Relaxed surfaces of TiCHfN (P4/nmm)

Miller indices refer to the conventional cell with roughly a = 3.1 Å, c = 8.9 Å. A slab's termination, or an adsorbate's site, needn't be the most stable one. Unless it was free, the lattice is the bulk crystal's, which may come from another functional.

A (001) slab (2 C, 2 Hf, 2 N and 2 Ti atoms), relaxed in r2SCAN:
8
Lattice="3.172 0 0 0 3.172 0 0 0 21.7667" pbc="T T F"
N 0.793 0.793 7.516
Ti 2.379 2.379 7.651
Hf 0.793 0.793 9.742
C 2.379 2.379 9.65
Hf 2.379 2.379 12.025
C 0.793 0.793 12.116
Ti 0.793 0.793 14.115
N 2.379 2.379 14.25

A (001) slab with H added as an adsorbate (8 C, 1 H, 8 Hf, 8 N and 8 Ti atoms), relaxed in r2SCAN with the first 16 atoms held:
33
Lattice="6.3439 0 0 0 6.3439 0 0 0 21.7667" pbc="T T F"
N 0.793 0.793 6.266
N 3.965 0.793 6.266
N 0.793 3.965 6.266
N 3.965 3.965 6.266
Ti 2.379 2.379 6.401
Ti 5.551 2.379 6.401
Ti 2.379 5.551 6.401
Ti 5.551 5.551 6.401
C 2.379 2.379 8.4
C 5.551 2.379 8.4
C 2.379 5.551 8.4
C 5.551 5.551 8.4
Hf 0.793 0.793 8.492
Hf 3.965 0.793 8.492
Hf 0.793 3.965 8.492
Hf 3.965 3.965 8.492
Hf 2.379 5.551 10.721
Hf 2.379 2.379 10.768
Hf 5.551 2.379 10.783
Hf 5.551 5.551 10.768
C 0.791 0.794 10.859
C 3.966 0.794 10.859
C 0.791 3.964 10.859
C 3.966 3.963 10.859
Ti 0.871 0.715 12.848
Ti 3.887 0.715 12.848
Ti 0.871 4.043 12.848
Ti 3.887 4.043 12.848
N 2.379 2.379 13.016
N 2.379 5.551 13.006
N 5.551 5.551 13.016
N 5.55 2.379 13.098
H 5.553 2.379 14.124

A (001) slab with H added as an adsorbate (8 C, 1 H, 8 Hf, 8 N and 8 Ti atoms), relaxed in r2SCAN with the first 16 atoms held:
33
Lattice="6.3439 0 0 0 6.3439 0 0 0 21.7667" pbc="T T F"
N 0.793 0.793 6.266
N 3.965 0.793 6.266
N 0.793 3.965 6.266
N 3.965 3.965 6.266
Ti 2.379 2.379 6.401
Ti 5.551 2.379 6.401
Ti 2.379 5.551 6.401
Ti 5.551 5.551 6.401
C 2.379 2.379 8.4
C 5.551 2.379 8.4
C 2.379 5.551 8.4
C 5.551 5.551 8.4
Hf 0.793 0.793 8.492
Hf 3.965 0.793 8.492
Hf 0.793 3.965 8.492
Hf 3.965 3.965 8.492
Hf 2.362 2.365 10.793
Hf 5.557 2.374 10.782
Hf 2.362 5.565 10.793
Hf 5.557 5.556 10.782
C 0.78 0.793 10.856
C 3.953 0.793 10.869
C 0.802 3.965 10.88
C 3.967 3.965 10.854
Ti 3.959 0.793 12.883
Ti 0.96 3.965 12.898
Ti 3.941 3.965 12.855
Ti 0.56 0.793 13.049
N 5.505 2.298 13.012
N 2.42 2.505 12.982
N 2.42 5.425 12.982
N 5.505 5.632 13.012
H 0.975 0.793 14.747
